Relaxed surfaces of LaRhC (P42/mmc)

Miller indices refer to the conventional cell with roughly a = 3.9 Å, c = 7.5 Å. A slab's termination, or an adsorbate's site, needn't be the most stable one. Unless it was free, the lattice is the bulk crystal's, which may come from another functional.

A (102) slab (20 C, 20 La and 20 Rh atoms), relaxed in r2SCAN:
60
Lattice="3.8645 0 0 0 21.705 0 0 0 29.2042" pbc="T T F"
La 0 1.68 9.092
La 0 6.86 9.126
C 0 4.269 9.22
La 0 12.07 9.189
Rh 1.932 4.266 9.289
La 0 17.304 9.289
C 0 14.702 9.35
Rh 1.932 14.671 9.427
Rh 1.932 20.181 9.403
Rh 1.932 10.006 9.843
C 1.932 0.215 9.989
C 1.932 8.122 10.282
C 1.932 18.624 10.459
Rh 1.932 1.235 11.602
Rh 1.932 6.76 11.689
Rh 1.932 12.051 11.731
C 0 1.438 11.916
La 0 4.105 11.918
C 0 12.088 11.854
La 0 20.234 11.851
La 0 9.351 11.973
La 0 14.763 12.038
Rh 1.932 17.413 11.951
C 1.932 5.514 13.143
C 1.932 16.122 13.385
Rh 1.932 4.086 14.496
La 0 1.259 14.569
La 0 6.727 14.609
C 0 9.398 14.602
Rh 1.932 9.398 14.602
La 0 12.07 14.596
La 0 17.538 14.635
C 0 20.251 14.602
Rh 1.932 20.251 14.602
Rh 1.932 14.711 14.708
C 1.932 2.675 15.819
C 1.932 13.283 16.061
La 0 4.034 17.167
La 0 9.446 17.232
Rh 1.932 1.384 17.253
La 0 14.692 17.286
C 0 17.358 17.289
C 0 6.708 17.351
La 0 20.268 17.353
Rh 1.932 6.746 17.473
Rh 1.932 12.037 17.515
Rh 1.932 17.562 17.602
C 1.932 0.173 18.746
C 1.932 10.674 18.923
C 1.932 18.581 19.215
Rh 1.932 8.79 19.361
Rh 1.932 4.125 19.777
Rh 1.932 20.32 19.801
La 0 1.492 19.916
C 0 4.094 19.854
Rh 1.932 14.53 19.915
La 0 6.726 20.015
C 0 14.528 19.984
La 0 11.937 20.079
La 0 17.117 20.112

A (102) slab (10 C, 10 La and 10 Rh atoms), relaxed in r2SCAN with the first 12 atoms held:
30
Lattice="3.8645 0 0 0 10.8525 0 0 0 27.8478" pbc="T T F"
C 1.932 2.596 11.889
Rh 1.932 1.22 13.246
La 0 3.933 13.246
C 0 6.646 13.246
Rh 1.932 6.646 13.246
La 0 9.359 13.246
C 1.932 10.696 14.602
La 0 1.181 15.959
C 0 3.894 15.959
Rh 1.932 3.894 15.959
La 0 6.607 15.959
Rh 1.932 9.32 15.959
La 0 9.422 7.845
C 0 1.205 7.931
La 0 3.821 7.899
Rh 1.932 1.198 8.004
Rh 1.932 7.059 8.533
C 1.932 5.211 9.01
Rh 1.932 9.237 10.316
Rh 1.932 3.846 10.396
C 0 9.305 10.453
La 0 1.161 10.622
La 0 6.579 10.615
C 1.932 7.974 17.34
Rh 1.932 0.881 18.509
C 0 0.903 18.6
Rh 1.932 6.5 18.627
La 0 9.133 18.689
La 0 3.616 18.755
C 1.932 4.954 19.497

A (001) slab (8 C, 8 La and 8 Rh atoms), relaxed in r2SCAN:
24
Lattice="5.4652 0 0 0 5.4652 0 0 0 30.8769" pbc="T T F"
La 0.544 0.48 8.22
C 4.2 1.337 9.718
Rh 5.414 2.862 9.685
C 1.4 4.136 9.719
Rh 2.926 5.351 9.685
La 2.697 2.634 11.488
La 5.457 5.394 11.74
C 1.371 1.308 13.523
Rh 5.452 2.653 13.517
C 4.067 4.003 13.51
Rh 2.718 5.389 13.517
La 2.723 2.657 15.39
La 5.448 5.389 15.455
C 4.104 1.27 17.336
Rh 5.453 2.657 17.329
C 1.334 4.041 17.322
Rh 2.719 5.386 17.328
La 2.713 2.662 19.106
La 0.008 5.366 19.358
C 1.306 1.404 21.127
C 3.971 4.069 21.128
Rh 2.756 0.129 21.161
Rh 5.245 2.618 21.161
La 2.161 3.213 22.626

A (113) slab (24 C, 24 La and 24 Rh atoms), relaxed in r2SCAN:
72
Lattice="10.9303 0 0 2.7326 11.1912 0 0 0 26.8013" pbc="T T F"
La 2.897 6.24 8.341
La 8.357 6.212 8.399
Rh 13.295 9.736 8.546
C 12.219 8.258 8.735
Rh 3.007 2.589 8.77
C 6.949 8.103 9.033
La 5.527 10.305 9.245
La 10.74 10.659 9.188
C 4.192 1.38 9.552
C 9.468 1.557 9.613
Rh 8.306 3.06 9.583
Rh 10.97 7.171 9.627
C 2.479 4.077 9.685
Rh 5.473 7.109 9.684
La 5.478 3.776 10.109
La 10.905 3.81 10.219
Rh 10.873 0.517 10.357
Rh 5.478 0.493 10.606
C 4.097 6.229 10.643
C 9.599 6.175 10.605
La 2.724 8.532 11.174
La 8.251 8.483 11.18
Rh 2.697 5.066 11.313
Rh 8.128 5.153 11.402
C 4.061 10.845 11.427
C 9.612 10.757 11.575
La 2.715 1.878 11.965
La 8.163 1.836 12.166
C 6.768 4.182 12.4
Rh 5.438 9.849 12.394
C 1.389 4.211 12.533
Rh 11.016 9.785 12.476
La 5.451 6.467 12.943
La 10.961 6.495 12.941
Rh 5.434 3.171 13.328
C 6.768 8.806 13.342
Rh 10.962 3.199 13.473
C 12.361 8.755 13.459
La 2.747 11.093 13.859
La 8.168 11.066 13.86
C 4.076 2.158 14.269
Rh 8.112 7.775 14.325
C 9.628 2.187 14.402
Rh 2.76 7.711 14.407
La 8.233 4.533 14.635
La 2.75 4.491 14.836
C 9.516 6.803 15.226
Rh 8.267 1.216 15.399
C 4.137 6.716 15.374
Rh 2.768 1.303 15.488
La 5.474 9.029 15.627
La 10.877 9.078 15.621
C 1.368 0.14 16.158
C 6.797 0.194 16.196
Rh 10.918 5.876 16.195
Rh 5.523 5.852 16.445
La 5.49 2.559 16.582
La 10.917 2.593 16.692
C 2.986 2.293 17.116
Rh 2.725 10.451 17.117
Rh 8.089 3.31 17.219
C 6.928 4.813 17.189
C 1.274 4.989 17.249
Rh 8.159 10.389 17.175
La 8.388 6.902 17.613
La 2.671 7.255 17.556
C 12.179 9.457 17.768
Rh 2.458 3.78 18.031
C 6.909 9.303 18.066
Rh 5.833 7.824 18.255
La 8.038 0.158 18.402
La 2.568 0.129 18.46

A (101) slab (20 C, 20 La and 20 Rh atoms), relaxed in r2SCAN:
60
Lattice="3.8645 0 0 0 17.0851 0 0 0 32.8721" pbc="T T F"
Rh 1.932 16.789 8.439
La 0 13.748 8.73
La 0 5.14 8.941
C 0 2.607 9.553
Rh 1.932 2.591 9.567
C 1.932 6.768 9.599
C 0 11.304 9.613
C 1.932 15.367 9.571
Rh 1.932 11.434 9.693
La 0 8.625 10.236
La 0 0.104 10.517
Rh 1.932 14.268 11.101
Rh 1.932 5.944 11.353
La 0 3.358 12.215
La 0 11.839 12.243
C 0 9.225 12.859
Rh 1.932 9.21 12.85
C 1.932 13.627 12.938
C 1.932 5.061 13.044
C 0 0.827 13.106
Rh 1.932 0.833 13.112
La 0 15.323 13.83
La 0 6.746 13.858
Rh 1.932 12.764 14.681
Rh 1.932 4.204 14.781
La 0 10.091 15.512
La 0 1.616 15.652
C 1.932 11.809 16.348
C 0 7.569 16.436
Rh 1.932 7.569 16.436
C 0 16.112 16.436
Rh 1.932 16.112 16.436
C 1.932 3.33 16.525
La 0 13.523 17.22
La 0 5.048 17.36
Rh 1.932 10.934 18.092
Rh 1.932 2.375 18.191
La 0 8.393 19.015
La 0 16.901 19.042
C 1.932 10.077 19.828
C 0 14.311 19.766
Rh 1.932 14.306 19.761
C 1.932 1.511 19.934
C 0 5.913 20.013
Rh 1.932 5.928 20.022
La 0 3.3 20.629
La 0 11.78 20.657
Rh 1.932 9.195 21.519
Rh 1.932 0.87 21.771
La 0 15.035 22.355
La 0 6.513 22.636
Rh 1.932 3.704 23.179
C 0 3.834 23.259
C 1.932 8.37 23.273
C 0 12.531 23.319
Rh 1.932 12.547 23.306
C 1.932 16.857 23.301
La 0 9.999 23.932
La 0 1.39 24.142
Rh 1.932 15.435 24.433
